Relaxed structures from a DFT study of an O vacancy holding one H in amorphous In-Zn oxide (In:Zn = 1:2)

They can include metastable forms and reference structures, such as a clean host or a free molecule. Learned potentials proposed many of the starting structures, and made any amorphous part.

A periodic cell (HIn24O83Zn48, charge +1), relaxed in r2SCAN:
156
Lattice="12.459 0 0 0 12.459 0 0 0 12.459" pbc="T T T"
Zn 1.737 4.005 0.123
Zn 3.515 6.723 0.09
In 12.379 6.792 0.133
In 5.39 3.619 0.199
Zn 1.686 10.902 0.26
O 8.023 11.724 0.302
Zn 12.054 1.919 0.428
Zn 8.342 2.299 0.379
O 10.235 3.13 0.616
Zn 2.952 1.611 0.729
Zn 4.749 9.516 0.702
Zn 7.916 9.747 0.857
O 7.36 3.92 0.97
Zn 11.65 9.534 1.041
In 9.255 5.024 1.128
In 9.993 12.195 1.106
O 8.345 6.943 1.161
O 0.037 11.227 1.244
O 5.223 11.373 1.165
O 1.359 2.53 1.411
O 11.261 5.627 1.395
O 2.913 9.893 1.43
Zn 6.705 0.236 1.501
In 6.234 6.854 1.529
O 9.767 10.082 1.508
O 6.369 8.925 1.74
O 0.342 8.089 1.828
O 11.436 1.036 2.039
O 3.931 7.049 1.986
O 8.665 1.265 2.051
Zn 2.272 8.265 2.293
O 4.923 3.746 2.351
O 3.565 1.077 2.543
In 3.716 11.464 2.683
In 10.325 2.685 2.793
Zn 3.729 5.228 2.801
Zn 6.888 4.125 2.93
Zn 12.266 5.247 2.925
O 1.774 4.987 3.009
In 0.113 12.018 3.147
O 9.024 4.431 3.191
In 1.485 2.86 3.426
O 6.811 6.095 3.388
Zn 9.344 9.988 3.379
O 6.426 0.481 3.49
Zn 11.667 8.214 3.555
Zn 6.282 9.245 3.614
Zn 8.714 6.491 3.752
O 10.066 11.802 3.76
In 4.909 2.101 3.887
O 11.94 3.546 3.898
O 2.047 11.407 4.028
O 9.668 8.151 4.098
O 12.061 10.064 4.093
In 8.432 0.556 4.201
O 4.735 10.407 4.166
O 2.193 8.223 4.262
O 12.25 6.58 4.399
O 0.641 1.134 4.493
O 7.687 10.239 4.489
Zn 1.881 6.281 4.554
O 3.863 5.619 4.743
O 9.689 2.154 4.832
O 6.513 3.361 4.764
O 2.991 2.704 4.866
Zn 3.876 8.757 4.925
Zn 5.668 6.172 4.964
Zn 1.318 9.855 5.016
O 5.705 8.112 5.105
Zn 2.488 0.548 5.19
Zn 8.537 3.729 5.211
Zn 11.014 11.128 5.348
In 6.03 11.615 5.373
O 4.64 0.755 5.607
O 9.091 5.686 5.598
Zn 8.649 9.016 5.736
In 11.663 2.077 5.764
Zn 3.318 4.289 6.019
In 11.151 5.887 5.954
O 7.803 0.062 6.178
O 1.693 5.616 6.478
O 10.041 10.028 6.622
O 11.445 0.036 6.652
Zn 6.073 3.885 6.701
O 11.314 4.003 6.802
O 6.093 5.889 6.897
O 3.526 8.572 6.948
O 0.891 9.454 6.86
O 2.55 12.247 7.052
O 7.968 3.424 7.172
In 5.664 8.376 7.19
O 5.409 10.609 7.185
O 0.709 2.184 7.346
O 7.836 8.187 7.284
Zn 0.839 4.141 7.382
In 8.075 6.104 7.37
In 1.656 7.55 7.351
Zn 7.694 1.505 7.468
O 4.346 3.455 7.467
O 11.628 7.161 7.537
Zn 11.539 9.171 7.539
Zn 3.305 10.493 7.467
Zn 0.708 0.141 7.588
In 4.137 1.316 7.562
In 9.743 11.674 7.933
Zn 9.887 3.379 8.076
O 9.384 1.18 8.441
O 6.096 1.06 8.556
Zn 6.3 11.564 8.614
O 9.254 5.2 8.774
O 11.218 10.557 9.1
O 8.106 10.901 9.104
O 1.662 4.174 9.175
Zn 10.838 6.431 9.227
Zn 8.008 8.918 9.204
O 5.902 8.481 9.256
O 3.333 1.655 9.434
O 1.421 7.677 9.377
O 3.124 10.607 9.463
O 0.737 0.351 9.569
In 0.54 2.435 9.579
O 10.937 3.02 9.677
In 3.777 3.72 9.716
O 9.675 7.973 9.701
O 3.695 5.79 9.949
H 7.083 6.17 9.984
Zn 1.765 9.38 9.995
Zn 2.614 12.444 10.111
Zn 1.609 5.903 10.162
Zn 4.721 9.742 10.24
Zn 9.889 1.462 10.322
In 7.9 4.388 10.301
Zn 6.378 1.708 10.402
O 5.888 3.671 10.415
In 5.392 6.791 10.438
Zn 11.155 9.178 10.392
O 5.717 11.388 10.557
Zn 12.014 11.71 10.623
O 12.001 5.88 10.667
O 8.238 2.36 10.878
Zn 7.627 11.062 11.015
Zn 11.102 4.199 11.277
O 0.581 10.144 11.253
O 9.316 5.354 11.486
O 7.744 9.072 11.456
O 0.325 3.083 11.561
O 4.343 8.369 11.632
O 10.823 0.389 11.655
In 9.074 7.486 11.706
O 3.446 3.214 11.979
Zn 4.79 12.348 11.988
O 11 8.322 12.089
O 2.816 12.426 12.076
O 1.809 5.933 12.251
O 5.937 1.476 12.385
O 5.376 5.836 12.393

A periodic cell (HIn24O83Zn48, charge +1), relaxed in HSE06:
156
Lattice="12.459 0 0 0 12.459 0 0 0 12.459" pbc="T T T"
Zn 1.728 3.99 0.105
Zn 3.513 6.709 0.082
In 12.369 6.787 0.147
In 5.384 3.622 0.198
Zn 1.71 10.904 0.258
O 8.016 11.722 0.301
Zn 12.047 1.91 0.431
Zn 8.322 2.312 0.381
O 10.222 3.126 0.626
Zn 2.958 1.607 0.734
Zn 4.748 9.487 0.719
Zn 7.914 9.754 0.87
O 7.349 3.933 0.963
Zn 11.661 9.549 1.046
In 9.256 5.014 1.133
In 9.973 12.206 1.094
O 8.352 6.926 1.178
O 5.223 11.354 1.167
O 0.077 11.226 1.256
O 1.357 2.516 1.408
O 11.264 5.606 1.387
O 2.921 9.887 1.441
Zn 6.693 0.23 1.5
In 6.241 6.844 1.522
O 9.772 10.109 1.512
O 0.33 8.084 1.834
O 6.373 8.903 1.751
O 11.419 1.015 2.034
O 8.662 1.262 2.044
O 3.921 7.04 1.973
O 4.918 3.737 2.342
Zn 2.265 8.26 2.294
O 3.588 1.055 2.537
In 3.72 11.453 2.682
In 10.319 2.669 2.785
Zn 3.723 5.224 2.804
Zn 6.878 4.13 2.926
Zn 12.257 5.239 2.935
O 1.766 4.974 3.019
In 0.115 12.016 3.143
O 9.023 4.421 3.182
In 1.469 2.855 3.416
O 6.8 6.099 3.38
Zn 9.359 10.001 3.388
O 6.431 0.487 3.483
Zn 11.664 8.213 3.568
Zn 6.285 9.244 3.623
Zn 8.706 6.495 3.742
O 10.054 11.813 3.78
In 4.907 2.095 3.874
O 11.933 3.522 3.876
O 2.049 11.41 4.022
O 9.666 8.157 4.1
O 12.046 10.082 4.094
In 8.429 0.565 4.193
O 4.74 10.414 4.167
O 2.199 8.216 4.264
O 12.235 6.569 4.408
O 0.631 1.131 4.483
O 7.687 10.236 4.487
Zn 1.874 6.271 4.557
O 6.505 3.349 4.749
O 3.863 5.617 4.738
O 9.699 2.148 4.816
O 2.984 2.698 4.834
Zn 3.882 8.76 4.922
Zn 5.665 6.175 4.97
Zn 1.306 9.846 4.996
O 5.706 8.113 5.12
Zn 2.495 0.552 5.178
Zn 8.54 3.724 5.191
Zn 11.005 11.157 5.361
In 6.029 11.632 5.355
O 4.641 0.763 5.598
O 9.087 5.691 5.592
Zn 8.658 9.038 5.743
In 11.662 2.078 5.755
Zn 3.335 4.273 5.998
In 11.132 5.901 5.957
O 7.779 0.073 6.138
O 1.707 5.637 6.491
O 10.055 10.037 6.636
O 11.458 0.051 6.665
Zn 6.101 3.866 6.699
O 11.307 4.018 6.782
O 0.887 9.401 6.833
O 6.112 5.856 6.883
O 3.551 8.609 6.944
O 8.003 3.389 7.144
O 2.564 12.277 7.053
In 5.681 8.43 7.183
O 5.43 10.635 7.181
O 0.682 2.215 7.346
In 8.069 6.119 7.347
In 1.727 7.56 7.343
O 7.833 8.189 7.281
Zn 0.825 4.171 7.389
Zn 7.741 1.475 7.464
O 4.356 3.447 7.452
O 11.548 7.14 7.55
Zn 11.546 9.133 7.522
Zn 3.339 10.533 7.48
Zn 0.726 0.186 7.589
In 4.176 1.321 7.554
In 9.794 11.636 7.984
Zn 9.872 3.426 8.064
O 6.125 1.063 8.544
O 9.391 1.112 8.47
Zn 6.341 11.574 8.616
O 9.186 5.213 8.785
O 11.254 10.533 9.115
O 8.125 10.874 9.114
O 1.654 4.161 9.185
Zn 10.795 6.424 9.245
O 5.89 8.464 9.243
Zn 8 8.896 9.218
O 1.447 7.673 9.348
O 3.415 1.648 9.434
O 3.115 10.609 9.462
O 0.744 0.392 9.577
In 0.489 2.46 9.571
O 10.908 3.044 9.665
In 3.771 3.713 9.715
O 9.662 7.974 9.742
O 3.697 5.771 9.956
H 7.08 6.204 10.026
Zn 1.749 9.382 9.984
Zn 2.621 0.01 10.107
Zn 1.596 5.905 10.164
Zn 4.715 9.736 10.232
Zn 9.873 1.479 10.329
In 7.878 4.412 10.333
Zn 6.372 1.735 10.39
O 5.881 3.69 10.419
In 5.377 6.787 10.437
Zn 11.148 9.166 10.411
O 5.719 11.375 10.546
Zn 12.037 11.717 10.624
O 11.987 5.895 10.677
O 8.229 2.389 10.876
Zn 7.613 11.029 11.023
Zn 11.092 4.209 11.285
O 0.588 10.145 11.26
O 9.304 5.364 11.5
O 7.741 9.053 11.485
O 0.301 3.079 11.556
O 4.343 8.363 11.623
O 10.815 0.38 11.651
In 9.078 7.487 11.737
O 3.448 3.219 11.982
Zn 4.809 12.333 11.99
O 11 8.318 12.111
O 2.835 12.427 12.069
O 1.792 5.934 12.251
O 5.934 1.483 12.379
O 5.38 5.839 12.396

A periodic cell (HIn24O83Zn48, charge -1), relaxed in r2SCAN:
156
Lattice="12.459 0 0 0 12.459 0 0 0 12.459" pbc="T T T"
Zn 1.696 3.999 0.085
O 5.221 5.773 0.052
In 12.371 6.783 0.137
In 5.348 3.581 0.209
Zn 3.473 6.76 0.169
Zn 1.668 10.861 0.249
Zn 8.289 2.274 0.347
O 8.026 11.712 0.257
Zn 11.97 1.974 0.37
O 10.177 3.036 0.633
Zn 2.917 1.58 0.684
Zn 4.742 9.465 0.736
Zn 7.951 9.706 0.798
O 7.337 3.902 0.969
In 9.281 4.958 1.015
O 8.376 6.877 1.058
Zn 11.584 9.469 1.095
In 9.977 12.191 1.067
O 0.026 11.146 1.239
O 5.232 11.325 1.152
O 1.312 2.5 1.343
O 11.291 5.542 1.348
O 2.893 9.876 1.434
Zn 6.712 0.206 1.481
In 6.294 6.802 1.476
O 9.745 10.091 1.526
O 6.412 8.876 1.708
O 0.305 8.051 1.872
O 11.434 0.981 1.994
O 8.621 1.216 2.041
O 3.887 7.12 2.046
Zn 2.226 8.269 2.335
O 4.898 3.731 2.358
O 3.547 1.067 2.504
In 3.735 11.454 2.667
In 10.311 2.636 2.757
Zn 3.726 5.256 2.787
Zn 6.908 4.099 2.909
O 1.755 4.99 2.993
Zn 12.194 5.223 2.972
O 9.057 4.426 3.131
In 0.12 11.992 3.114
O 6.832 6.072 3.336
In 1.511 2.846 3.358
Zn 9.312 9.984 3.394
O 6.4 0.427 3.467
Zn 11.679 8.175 3.644
Zn 6.307 9.201 3.586
Zn 8.743 6.448 3.743
O 11.963 3.453 3.78
O 10.046 11.79 3.762
In 4.911 2.085 3.858
O 2.068 11.405 3.991
O 9.667 8.147 4.08
O 12.088 10.046 4.128
O 4.737 10.35 4.125
In 8.405 0.561 4.192
O 2.138 8.195 4.318
O 0.678 1.104 4.447
O 12.165 6.502 4.476
O 7.685 10.185 4.526
Zn 1.829 6.224 4.57
O 6.549 3.311 4.729
O 3.896 5.633 4.706
O 9.704 2.126 4.786
O 3 2.71 4.83
Zn 5.728 6.135 4.933
Zn 3.893 8.659 4.873
Zn 1.365 9.896 5.028
Zn 8.611 3.765 5.147
O 5.73 8.078 5.068
Zn 2.51 0.55 5.17
Zn 10.999 11.141 5.324
In 6.023 11.562 5.36
O 4.648 0.731 5.562
O 8.98 5.716 5.573
In 11.704 2.035 5.701
Zn 8.685 8.925 5.759
Zn 3.4 4.301 5.995
In 11.021 5.965 6.131
O 7.787 0.054 6.161
O 1.81 5.597 6.483
O 11.478 0.023 6.63
O 11.461 3.946 6.584
O 10.091 9.996 6.612
Zn 6.165 3.867 6.666
O 6.097 5.86 6.845
O 3.577 8.514 6.894
O 1.131 9.696 6.944
O 2.596 12.27 7.035
O 8.12 3.394 7.094
In 5.689 8.296 7.169
O 5.396 10.567 7.161
O 0.773 2.15 7.332
Zn 0.904 4.11 7.292
In 1.708 7.58 7.302
O 7.845 8.118 7.292
O 4.419 3.424 7.427
O 11.969 7.433 7.389
Zn 3.228 10.44 7.432
In 4.17 1.301 7.531
Zn 7.755 1.505 7.47
Zn 11.733 9.391 7.53
Zn 0.746 0.125 7.565
In 8.067 5.981 7.563
In 9.72 11.623 7.91
Zn 10.016 3.571 7.953
O 10.051 5.575 8.067
O 6.122 1.049 8.53
O 9.375 1.075 8.459
Zn 6.277 11.545 8.573
O 1.695 4.176 9.139
Zn 11.162 6.738 9.117
O 11.224 10.594 9.115
O 8.073 10.864 9.052
O 5.895 8.424 9.24
Zn 8.01 8.892 9.166
O 1.596 7.679 9.346
O 3.366 1.633 9.413
O 3.142 10.594 9.445
In 0.566 2.438 9.528
O 10.945 3.017 9.539
O 0.77 0.354 9.558
In 3.796 3.696 9.699
O 9.744 8.021 9.651
O 3.772 5.771 9.913
In 7.827 4.324 10.007
Zn 1.766 9.387 9.988
Zn 1.717 5.917 10.145
Zn 2.648 12.427 10.081
Zn 4.732 9.7 10.203
Zn 9.869 1.501 10.279
Zn 6.36 1.678 10.403
O 5.802 3.613 10.495
In 5.426 6.766 10.528
Zn 11.113 9.246 10.464
O 5.711 11.367 10.53
O 12.111 5.999 10.603
Zn 12.027 11.749 10.612
H 7.183 6.545 10.796
O 8.2 2.317 10.862
Zn 11.122 4.325 11.01
Zn 7.635 11.066 10.965
O 0.556 10.135 11.223
O 9.37 5.244 11.334
O 7.847 9.116 11.399
O 0.245 3.159 11.492
O 10.832 0.423 11.627
In 9.026 7.375 11.559
O 4.346 8.359 11.646
O 3.391 3.176 11.973
Zn 4.786 12.297 11.978
O 10.947 8.285 12.11
O 2.808 12.377 12.056
O 1.812 5.936 12.249
O 5.909 1.431 12.405

A periodic cell (HIn24O83Zn48, charge -1), relaxed in HSE06:
156
Lattice="12.459 0 0 0 12.459 0 0 0 12.459" pbc="T T T"
Zn 1.686 3.981 0.07
O 5.227 5.777 0.064
In 5.345 3.586 0.206
Zn 3.472 6.746 0.166
In 12.368 6.779 0.152
Zn 1.691 10.87 0.249
Zn 8.266 2.293 0.344
O 8.021 11.695 0.255
Zn 11.955 1.966 0.375
O 10.165 3.031 0.647
Zn 2.924 1.578 0.693
Zn 4.736 9.431 0.76
Zn 7.959 9.695 0.802
O 7.327 3.922 0.965
In 9.285 4.95 1.018
O 8.399 6.868 1.051
Zn 11.596 9.489 1.1
In 9.95 12.199 1.064
O 5.234 11.302 1.157
O 1.307 2.484 1.347
O 11.292 5.533 1.343
O 0.063 11.15 1.251
O 2.898 9.876 1.447
Zn 6.704 0.196 1.48
In 6.333 6.786 1.453
O 9.752 10.11 1.533
O 6.418 8.848 1.715
O 0.29 8.052 1.879
O 11.409 0.961 1.998
O 8.608 1.213 2.029
O 3.849 7.118 2.037
Zn 2.212 8.27 2.343
O 4.894 3.722 2.35
O 3.573 1.046 2.498
In 3.74 11.445 2.667
In 10.3 2.623 2.754
Zn 3.719 5.255 2.783
Zn 6.898 4.106 2.907
O 1.745 4.977 3.007
Zn 12.186 5.22 2.979
O 9.055 4.42 3.121
In 0.126 11.997 3.11
O 6.829 6.082 3.323
In 1.49 2.848 3.353
Zn 9.31 9.991 3.402
O 6.4 0.431 3.464
Zn 6.298 9.196 3.594
Zn 8.742 6.444 3.749
Zn 11.672 8.185 3.658
In 4.908 2.08 3.848
O 11.95 3.44 3.763
O 10.01 11.798 3.778
O 2.069 11.419 3.984
O 9.663 8.154 4.087
O 12.072 10.076 4.133
O 4.734 10.354 4.129
In 8.39 0.575 4.187
O 2.133 8.199 4.328
O 0.662 1.106 4.442
O 12.152 6.502 4.479
O 7.673 10.175 4.529
Zn 1.827 6.222 4.572
O 6.543 3.3 4.715
O 3.895 5.628 4.697
O 9.706 2.122 4.773
O 2.991 2.701 4.8
Zn 5.723 6.142 4.929
Zn 3.888 8.662 4.888
Zn 1.353 9.906 5.014
Zn 8.611 3.762 5.139
O 5.722 8.078 5.082
Zn 2.514 0.561 5.16
Zn 10.977 11.179 5.332
In 6.016 11.57 5.351
O 4.648 0.737 5.556
O 8.991 5.71 5.571
In 11.7 2.042 5.696
Zn 8.684 8.942 5.771
Zn 3.406 4.29 5.976
O 7.757 0.066 6.128
In 11.02 5.97 6.128
O 1.82 5.607 6.488
O 11.481 0.044 6.64
O 11.462 3.955 6.567
O 10.1 10.008 6.623
Zn 6.179 3.855 6.662
O 6.119 5.834 6.822
O 3.584 8.522 6.904
O 1.145 9.688 6.933
O 2.604 12.293 7.035
O 8.138 3.37 7.082
In 5.695 8.329 7.165
O 5.408 10.577 7.156
O 0.75 2.173 7.336
Zn 0.899 4.129 7.299
In 1.721 7.586 7.302
O 7.841 8.105 7.294
O 4.42 3.414 7.41
O 11.985 7.427 7.378
Zn 3.226 10.454 7.44
In 4.199 1.302 7.525
Zn 7.788 1.48 7.467
Zn 11.75 9.384 7.511
Zn 0.757 0.162 7.568
In 8.063 5.974 7.558
Zn 10.013 3.607 7.942
O 10.053 5.599 8.044
In 9.758 11.589 7.961
O 6.139 1.046 8.521
O 9.369 1.015 8.493
Zn 6.309 11.546 8.57
Zn 11.165 6.741 9.107
O 11.262 10.582 9.122
O 8.089 10.832 9.057
O 1.689 4.163 9.152
O 5.885 8.406 9.23
Zn 8.014 8.864 9.171
O 1.601 7.68 9.335
O 3.429 1.628 9.41
O 3.138 10.598 9.446
In 0.527 2.458 9.524
O 10.925 3.03 9.529
O 0.777 0.391 9.567
In 3.792 3.689 9.701
O 9.762 8.026 9.669
O 3.77 5.752 9.931
In 7.806 4.358 10.008
Zn 1.769 9.386 9.988
Zn 2.655 12.447 10.078
Zn 1.713 5.921 10.15
Zn 4.732 9.694 10.195
Zn 9.852 1.519 10.29
Zn 6.358 1.704 10.391
O 5.792 3.627 10.5
In 5.408 6.768 10.527
Zn 11.139 9.24 10.476
O 5.716 11.353 10.522
O 12.103 6.013 10.612
Zn 12.047 11.762 10.616
H 7.152 6.522 10.802
O 8.192 2.356 10.856
Zn 11.114 4.339 11.004
Zn 7.622 11.024 10.969
O 0.568 10.143 11.226
O 9.359 5.252 11.344
O 7.855 9.08 11.412
O 0.223 3.153 11.49
O 10.82 0.413 11.629
In 9.061 7.373 11.569
O 4.342 8.356 11.639
O 3.394 3.177 11.982
Zn 4.809 12.281 11.984
O 10.964 8.285 12.124
O 2.83 12.38 12.05
O 1.797 5.932 12.254
O 5.913 1.435 12.401

A periodic cell (In24O84Zn48), relaxed in r2SCAN:
156
Lattice="12.459 0 0 0 12.459 0 0 0 12.459" pbc="T T T"
Zn 3.55 6.678 0.023
Zn 1.681 4 0.139
In 12.371 6.777 0.146
In 5.319 3.528 0.221
Zn 1.652 10.824 0.276
O 8.033 11.643 0.291
Zn 11.949 1.968 0.407
Zn 8.341 2.179 0.394
O 7.413 3.949 0.537
Zn 2.87 1.556 0.717
O 10.18 3.021 0.707
Zn 4.763 9.45 0.728
Zn 8.011 9.586 0.768
O 8.326 6.842 0.898
In 9.344 4.985 1.052
Zn 11.584 9.432 1.092
In 9.985 12.141 1.092
O -0.001 11.131 1.247
O 5.223 11.309 1.184
O 1.286 2.493 1.386
O 11.324 5.546 1.404
In 6.269 6.802 1.444
O 2.906 9.838 1.43
Zn 6.717 0.149 1.52
O 9.754 10.041 1.553
O 6.43 8.867 1.714
O 3.936 7.013 1.94
O 0.318 8.033 1.878
O 11.406 0.966 2.034
O 8.599 1.174 2.076
Zn 2.266 8.196 2.282
O 5.062 3.745 2.372
O 3.556 1.07 2.525
In 3.711 11.441 2.671
In 10.266 2.61 2.816
Zn 3.746 5.228 2.81
Zn 6.916 4.145 3.008
O 1.773 4.96 3.025
Zn 12.215 5.208 3.023
O 8.91 4.367 3.079
In 0.097 11.976 3.129
O 6.816 6.114 3.334
In 1.48 2.821 3.399
Zn 9.318 9.974 3.415
O 6.394 0.441 3.514
Zn 11.669 8.142 3.648
Zn 6.314 9.228 3.583
O 11.921 3.443 3.832
Zn 8.691 6.447 3.825
O 10.048 11.784 3.797
In 4.916 2.073 3.904
O 2.043 11.382 3.988
O 9.642 8.126 4.111
O 12.063 10.017 4.124
O 4.731 10.358 4.133
In 8.399 0.522 4.251
O 2.165 8.164 4.266
O 0.662 1.09 4.476
O 12.145 6.486 4.518
O 7.68 10.231 4.53
Zn 1.83 6.218 4.581
O 3.925 5.612 4.716
O 3.008 2.722 4.824
O 9.64 2.149 4.862
O 6.526 3.337 4.851
Zn 3.893 8.672 4.868
Zn 5.734 6.155 4.982
Zn 1.349 9.841 4.997
O 5.739 8.093 5.071
Zn 2.487 0.513 5.181
Zn 8.526 3.721 5.329
Zn 11.02 11.115 5.351
In 5.991 11.584 5.381
O 4.595 0.73 5.591
O 8.941 5.656 5.609
In 11.685 2.04 5.742
Zn 8.663 8.969 5.769
Zn 3.363 4.293 6.001
O 7.74 0.09 6.217
In 10.965 5.934 6.164
O 1.799 5.587 6.483
O 11.454 0.027 6.64
O 10.069 10.01 6.636
O 11.418 3.945 6.656
Zn 6.087 3.907 6.774
O 6.09 5.894 6.919
O 3.549 8.522 6.876
O 1.073 9.646 6.913
O 2.557 12.245 7.048
In 5.67 8.36 7.161
O 5.367 10.585 7.167
O 0.784 2.146 7.323
Zn 0.871 4.116 7.319
In 1.678 7.568 7.293
O 7.824 8.169 7.296
O 8.003 3.5 7.356
O 11.921 7.379 7.405
Zn 3.192 10.427 7.438
Zn 7.693 1.538 7.544
O 4.345 3.428 7.472
Zn 0.713 0.109 7.579
In 4.095 1.297 7.561
Zn 11.684 9.355 7.56
In 8.02 6.067 7.667
In 9.714 11.655 7.926
Zn 9.98 3.534 8.046
O 9.925 5.528 8.177
O 9.376 1.134 8.431
O 6.043 1.031 8.546
Zn 6.262 11.535 8.584
O 1.672 4.192 9.145
Zn 11.143 6.702 9.127
O 11.216 10.609 9.123
O 8.068 10.907 9.084
O 5.861 8.503 9.225
Zn 8.021 8.931 9.156
O 1.601 7.681 9.331
O 3.223 1.659 9.424
In 0.649 2.396 9.539
O 3.121 10.597 9.451
O 0.749 0.312 9.565
O 11.006 2.967 9.557
O 9.796 8.075 9.59
In 3.767 3.699 9.705
O 7.392 6.121 9.843
O 3.739 5.758 9.992
Zn 1.75 9.381 9.991
Zn 2.621 12.404 10.113
Zn 1.701 5.926 10.151
Zn 4.704 9.729 10.234
Zn 9.914 1.469 10.269
Zn 6.343 1.575 10.426
In 5.457 6.787 10.373
O 5.772 3.497 10.459
Zn 11.138 9.246 10.482
O 12.139 6.006 10.6
O 5.697 11.398 10.557
Zn 12.01 11.736 10.64
In 7.725 4.264 10.775
O 8.211 2.19 10.885
Zn 11.239 4.291 10.978
Zn 7.605 11.03 11.001
O 0.545 10.112 11.239
O 9.534 5.197 11.358
In 9.013 7.3 11.402
O 7.792 9.03 11.353
O 0.289 3.107 11.513
O 4.39 8.346 11.632
O 10.823 0.408 11.659
O 3.375 3.167 12.025
Zn 4.76 12.291 12.027
O 10.92 8.247 12.105
O 2.785 12.359 12.087
O 5.383 5.778 12.333
O 1.814 5.921 12.276
O 5.907 1.402 12.448

A periodic cell (HIn24O83Zn48, charge +1), relaxed in r2SCAN:
156
Lattice="12.459 0 0 0 12.459 0 0 0 12.459" pbc="T T T"
Zn 1.71 4.012 0.193
In 12.38 6.803 0.169
Zn 1.692 10.874 0.237
O 8.018 11.739 0.274
Zn 12.011 1.941 0.408
Zn 8.359 2.335 0.359
In 5.354 3.54 0.393
O 10.236 3.126 0.641
Zn 2.888 1.553 0.725
Zn 4.778 9.49 0.677
Zn 7.907 9.762 0.867
O 7.357 3.892 1.031
In 9.273 5.025 1.142
Zn 11.65 9.551 1.076
O 5.242 11.371 1.145
In 9.974 12.211 1.101
O 8.34 6.929 1.172
O 0.058 11.237 1.226
O 1.334 2.509 1.418
O 11.268 5.641 1.437
O 2.938 9.873 1.387
Zn 6.725 0.216 1.507
In 6.217 6.839 1.504
O 9.761 10.105 1.514
O 0.357 8.109 1.844
O 6.38 8.91 1.75
O 3.928 7.003 1.887
O 11.427 1.03 2.031
O 8.636 1.263 2.037
Zn 2.316 8.22 2.242
O 3.569 1.06 2.522
O 4.902 3.724 2.453
In 3.725 11.443 2.658
In 10.322 2.674 2.801
Zn 3.706 5.251 2.785
Zn 6.922 4.122 2.976
O 1.763 4.965 3.015
Zn 12.256 5.235 2.967
In 0.119 12.022 3.133
O 9.05 4.438 3.206
In 1.488 2.842 3.436
O 6.807 6.091 3.379
Zn 9.35 10.003 3.389
O 6.414 0.459 3.489
Zn 11.68 8.215 3.557
Zn 6.294 9.246 3.614
Zn 8.708 6.513 3.736
O 10.052 11.822 3.764
In 4.898 2.06 3.908
O 11.945 3.52 3.91
O 2.056 11.401 4.003
O 9.68 8.161 4.091
O 12.051 10.082 4.09
In 8.414 0.568 4.208
O 2.205 8.22 4.226
O 4.739 10.41 4.154
O 12.256 6.587 4.423
O 0.641 1.114 4.503
O 7.69 10.244 4.499
Zn 1.879 6.284 4.554
O 6.566 3.283 4.747
O 3.854 5.618 4.728
O 9.69 2.151 4.836
O 2.987 2.682 4.878
Zn 5.647 6.201 4.932
Zn 3.872 8.775 4.922
Zn 1.32 9.846 4.984
O 5.702 8.124 5.099
Zn 2.487 0.517 5.195
Zn 8.587 3.745 5.221
Zn 11.008 11.161 5.347
In 6.032 11.599 5.385
O 4.634 0.733 5.625
O 9.084 5.708 5.589
Zn 8.665 9.013 5.735
In 11.664 2.091 5.763
Zn 3.312 4.288 6.013
In 11.13 5.928 5.978
O 7.797 0.077 6.188
O 1.71 5.613 6.477
Zn 6.061 3.893 6.569
O 10.042 10.051 6.619
O 11.42 0.065 6.664
O 11.3 4.024 6.791
O 6.071 5.881 6.858
O 3.525 8.559 6.93
O 0.915 9.499 6.851
O 2.543 12.242 7.067
O 7.961 3.46 7.178
In 5.665 8.353 7.187
O 5.403 10.578 7.179
O 0.708 2.2 7.344
In 1.638 7.563 7.326
O 7.847 8.168 7.259
O 4.375 3.453 7.436
Zn 0.811 4.16 7.37
In 8.047 6.078 7.364
Zn 7.668 1.531 7.464
O 11.69 7.217 7.524
Zn 11.559 9.236 7.539
Zn 3.301 10.478 7.467
Zn 0.694 0.141 7.58
In 4.107 1.335 7.572
In 9.713 11.697 7.934
Zn 9.866 3.427 8.093
O 9.316 1.185 8.492
O 6.072 1.027 8.553
Zn 6.274 11.532 8.615
O 9.331 5.278 8.742
H 5.813 3.512 8.963
O 11.199 10.587 9.098
O 8.091 10.881 9.084
O 1.602 4.229 9.181
Zn 10.875 6.501 9.214
O 5.959 8.395 9.244
Zn 8.032 8.896 9.173
O 3.193 1.678 9.407
O 1.501 7.694 9.356
O 3.172 10.582 9.471
O 0.715 0.338 9.562
In 0.533 2.421 9.562
O 10.948 3.035 9.659
O 9.706 8.014 9.723
In 3.579 3.712 9.847
O 5.753 3.519 9.933
Zn 1.753 9.411 9.962
Zn 2.595 12.41 10.087
O 3.73 5.78 10.185
Zn 1.591 5.956 10.195
Zn 4.759 9.631 10.247
Zn 9.82 1.559 10.346
In 7.876 4.69 10.323
Zn 6.461 1.669 10.39
In 5.644 6.606 10.408
Zn 11.175 9.214 10.413
O 5.714 11.334 10.553
Zn 11.963 11.747 10.622
O 12.036 5.954 10.659
O 8.187 2.583 10.86
Zn 7.633 11.035 10.996
Zn 11.144 4.254 11.216
O 0.567 10.174 11.214
O 9.447 5.398 11.522
O 7.771 9.084 11.476
O 10.78 0.443 11.648
O 0.333 3.101 11.55
O 4.529 8.268 11.647
In 9.109 7.52 11.739
O 3.453 3.197 12.031
Zn 4.798 12.321 11.96
O 11.025 8.351 12.116
O 2.824 12.407 12.052
O 5.937 1.501 12.321
O 1.792 5.916 12.295
O 5.422 5.667 12.433
Zn 3.585 6.619 12.367
